Relaxed structures from a DFT study of one Na atom on free-standing pristine monolayer 1H-WS2

They can include metastable forms and reference structures, such as a clean host or a free molecule. Learned potentials proposed many of the starting structures, and made any amorphous part.

A slab (NaS54W27, net moment 1 μB), relaxed in r2SCAN+rVV10:
82
Lattice="14.2655 8.2362 0 -14.2655 8.2362 0 0 0 17" pbc="T T F"
S 1.58 0.918 5.935
S -6.354 3.667 5.923
S -3.186 3.669 5.922
S -0.01 3.672 5.935
S 3.165 3.669 5.922
S 6.333 3.667 5.923
S -7.936 6.412 5.922
S -4.768 6.413 5.923
S -1.599 6.412 5.923
S 1.578 6.412 5.923
S 4.747 6.413 5.923
S 7.915 6.412 5.922
S 11.086 6.408 5.923
S -9.518 9.159 5.923
S -6.351 9.157 5.921
S -3.181 9.156 5.921
S -0.01 9.156 5.922
S 3.16 9.156 5.921
S 6.33 9.157 5.921
S 9.497 9.159 5.923
S 12.665 9.154 5.935
S -4.765 11.902 5.921
S -1.596 11.899 5.923
S 1.575 11.899 5.923
S 4.744 11.902 5.921
S -0.01 14.641 5.922
S 3.159 14.644 5.923
W -3.194 1.846 7.486
W -0.011 1.836 7.484
W 3.173 1.846 7.486
W -4.769 4.583 7.486
W -1.611 4.588 7.486
W 1.59 4.588 7.486
W 4.749 4.583 7.486
W 7.918 4.582 7.483
W -9.52 7.326 7.484
W -6.353 7.329 7.483
W -3.182 7.329 7.483
W -0.01 7.327 7.484
W 3.162 7.33 7.483
W 6.332 7.329 7.483
W 9.499 7.326 7.484
W -7.932 10.072 7.483
W -4.765 10.072 7.482
W -1.596 10.069 7.483
W 1.576 10.069 7.483
W 4.745 10.072 7.482
W 7.911 10.072 7.483
W -3.182 12.814 7.483
W -0.01 12.813 7.486
W 3.161 12.814 7.483
W 6.327 12.818 7.483
W -1.593 15.546 7.486
W 1.573 15.546 7.486
S -3.19 3.671 9.049
S -0.01 3.688 9.035
S 3.169 3.671 9.049
S 6.337 3.666 9.044
S -7.935 6.411 9.043
S -4.769 6.417 9.044
S -1.6 6.418 9.044
S 1.579 6.419 9.044
S 4.748 6.417 9.044
S 7.914 6.411 9.043
S 11.081 6.403 9.044
S -12.672 9.146 9.036
S 12.651 9.146 9.036
S -9.512 9.157 9.044
S -6.349 9.157 9.044
S -3.181 9.157 9.044
S -0.01 9.157 9.043
S 3.161 9.158 9.044
S 6.329 9.157 9.044
S 9.491 9.157 9.044
S -4.766 11.901 9.044
S -1.598 11.896 9.044
S 1.578 11.896 9.044
S 4.745 11.901 9.044
S 7.908 11.902 9.044
S -0.01 14.637 9.049
S 3.164 14.64 9.044
Na -0.01 1.836 11.079

A slab (NaS54W27, net moment 1 μB), relaxed in r2SCAN+rVV10:
82
Lattice="14.2655 8.2362 0 -14.2655 8.2362 0 0 0 17" pbc="T T F"
S -3.176 3.64 5.914
S -0.006 3.643 5.922
S 3.174 3.642 5.922
S -7.928 6.382 5.914
S -4.759 6.386 5.913
S -1.592 6.386 5.915
S 1.584 6.385 5.914
S 4.759 6.387 5.915
S 7.926 6.386 5.913
S -12.681 9.121 5.923
S -9.508 9.128 5.915
S -6.343 9.131 5.913
S -3.173 9.129 5.912
S -0.001 9.129 5.913
S 3.169 9.128 5.913
S 6.341 9.129 5.912
S 9.511 9.131 5.913
S 12.676 9.128 5.916
S -7.921 11.876 5.914
S -4.754 11.876 5.912
S -1.587 11.872 5.912
S 1.584 11.87 5.913
S 4.755 11.873 5.912
S 7.921 11.876 5.912
S -3.169 14.619 5.914
S 0 14.615 5.913
S 3.168 14.614 5.914
W -0.009 1.805 7.473
W -4.761 4.556 7.475
W -1.601 4.561 7.477
W 1.584 4.563 7.473
W 4.769 4.561 7.477
W -9.513 7.295 7.476
W -6.343 7.301 7.474
W -3.176 7.302 7.475
W -0.002 7.3 7.476
W 3.17 7.3 7.476
W 6.344 7.302 7.474
W 9.511 7.3 7.474
W -11.088 10.041 7.473
W -7.924 10.045 7.476
W -4.756 10.045 7.473
W -1.588 10.043 7.473
W 1.584 10.042 7.474
W 4.756 10.043 7.473
W 7.924 10.045 7.473
W 11.091 10.046 7.476
W -6.336 12.792 7.475
W -3.17 12.789 7.473
W -0.002 12.785 7.474
W 3.17 12.785 7.474
W 6.338 12.789 7.473
W -1.585 15.531 7.476
W 1.584 15.516 7.477
S -3.183 3.639 9.037
S -0.013 3.647 9.027
S 3.181 3.647 9.027
S -7.926 6.381 9.034
S -4.76 6.387 9.035
S -1.594 6.393 9.036
S 1.584 6.39 9.037
S 4.762 6.393 9.035
S 7.928 6.386 9.035
S -12.681 9.112 9.026
S -9.504 9.126 9.035
S -6.34 9.13 9.035
S -3.173 9.131 9.035
S -0.002 9.131 9.034
S 3.17 9.131 9.034
S 6.341 9.131 9.035
S 9.508 9.13 9.035
S 12.672 9.126 9.035
S -7.915 11.875 9.036
S -4.752 11.876 9.034
S -1.588 11.871 9.034
S 1.584 11.869 9.035
S 4.756 11.872 9.034
S 7.92 11.875 9.034
S -3.171 14.617 9.034
S -0.004 14.609 9.037
S 3.172 14.609 9.037
Na 1.584 2.718 11.088

A slab (NaS54W27, net moment 1 μB), relaxed in r2SCAN+rVV10:
82
Lattice="14.2655 8.2362 0 -14.2655 8.2362 0 0 0 17" pbc="T T F"
S 1.58 0.914 5.921
S -3.186 3.658 5.915
S -0.01 3.657 5.914
S 3.165 3.659 5.915
S 6.332 3.657 5.913
S -7.937 6.403 5.913
S -4.767 6.401 5.912
S -1.596 6.4 5.913
S 1.575 6.4 5.913
S 4.747 6.401 5.912
S 7.916 6.403 5.913
S 11.082 6.399 5.915
S -9.515 9.148 5.914
S -6.348 9.148 5.912
S -3.181 9.144 5.912
S -0.01 9.142 5.913
S 3.161 9.145 5.912
S 6.327 9.147 5.912
S 9.495 9.148 5.914
S 12.665 9.151 5.922
S -4.764 11.89 5.913
S -1.595 11.886 5.913
S 1.574 11.886 5.913
S 4.744 11.891 5.913
S 7.913 11.894 5.913
S -0.01 14.629 5.923
S 3.163 14.636 5.915
W -0.01 1.835 7.473
W 3.174 1.833 7.477
W -4.77 4.574 7.474
W -1.597 4.572 7.475
W 1.576 4.572 7.475
W 4.75 4.574 7.474
W 7.916 4.572 7.474
W -9.518 7.317 7.475
W -6.35 7.317 7.473
W -3.182 7.315 7.473
W -0.01 7.313 7.474
W 3.162 7.315 7.473
W 6.33 7.317 7.473
W 9.497 7.318 7.475
W 12.662 7.312 7.473
W -7.93 10.064 7.474
W -4.764 10.061 7.473
W -1.596 10.056 7.474
W 1.576 10.056 7.474
W 4.743 10.06 7.473
W 7.91 10.064 7.474
W 11.07 10.069 7.477
W -3.179 12.802 7.475
W -0.01 12.788 7.477
W 3.159 12.803 7.475
W 6.329 12.809 7.474
W 1.583 15.549 7.473
S 1.587 0.918 9.027
S -3.188 3.664 9.035
S -0.01 3.662 9.036
S 3.167 3.665 9.035
S 6.333 3.658 9.035
S -7.934 6.402 9.034
S -4.767 6.403 9.034
S -1.596 6.403 9.034
S 1.576 6.403 9.034
S 4.747 6.402 9.034
S 7.914 6.402 9.034
S 11.078 6.397 9.035
S -9.509 9.147 9.036
S -6.347 9.147 9.034
S -3.182 9.143 9.034
S -0.01 9.14 9.035
S 3.162 9.144 9.034
S 6.326 9.147 9.034
S 9.489 9.147 9.036
S 12.658 9.155 9.027
S -4.766 11.889 9.034
S -1.599 11.881 9.037
S 1.578 11.881 9.037
S 4.746 11.889 9.034
S 7.912 11.895 9.035
S -0.01 14.62 9.025
S 3.167 14.634 9.035
Na -0.013 16.462 11.088
